TlGaOSe (Pmm2)

This crystal was modelled from KGaOSe (Pmm2; itself a randomly generated crystal) by replacing K by Tl.

Method
Quantum ESPRESSO relaxed the cell in PBEsol, with GBRV 1.5 ultrasoft PBEsol pseudopotentials, cutoffs of 50 Ry for the orbitals and 400 Ry for the density, and Gaussian smearing of 0.1 eV. A copy was also relaxed with the machine-learned potential MACE-MPA-0.

Computing times, on virtual CPUs of a shared server
Method | k-points | One run
PBEsol (Quantum ESPRESSO) | 12×10×6 | 2.2 min on 6 CPUs
SCAN (VASP) | 12×10×6 | not given
MACE-MPA-0 | n/a | under 1 s on 1 CPU
One run is the wall time to compute the 4-atom cell from scratch, at fixed geometry with those k-points, plus any analysis of its bands, orbitals and charges, which differs between methods.

The cell's proportions changed by 25% as it relaxed. A machine-learned potential finds that this structure, once disturbed, distorts and gains at least 19 meV per atom. The density of states is a broadened average over interpolated bands, and can be 20% or more from the value at the Fermi level itself. The Fermi velocity is from interpolated bands, which at times puts it 10 to 20% too low.

Structure
{"space_group": "Pmm2 (No. 25)", "abc_angstrom": [3.069, 3.693, 7.813], "angles": [90, 90, 90], "sites": [["O", "1c", 0.5, 0, 0.8277], ["Tl", "1d", 0.5, 0.5, 0.5779], ["Ga", "1a", 0, 0, 0.9617], ["Se", "1b", 0, 0.5, 0.1626]]}

Properties
Property | PBEsol | MACE-MPA-0
Formation energy (eV/atom) | −0.837 | −0.922
Volume per atom (Å³) | 22.14 | 23.24
Bulk modulus (GPa) | n/a | 45
Density of states at E_F (states/eV per atom) | 0.19 | n/a
Mean Fermi velocity (10⁵ m/s) | 9.1 | n/a

It has no band gap in PBEsol, and the states at the Fermi level are mainly Tl p and Se p.

Stability
At 0 K, MACE-MPA-0 finds a vibration that is very soft or unstable.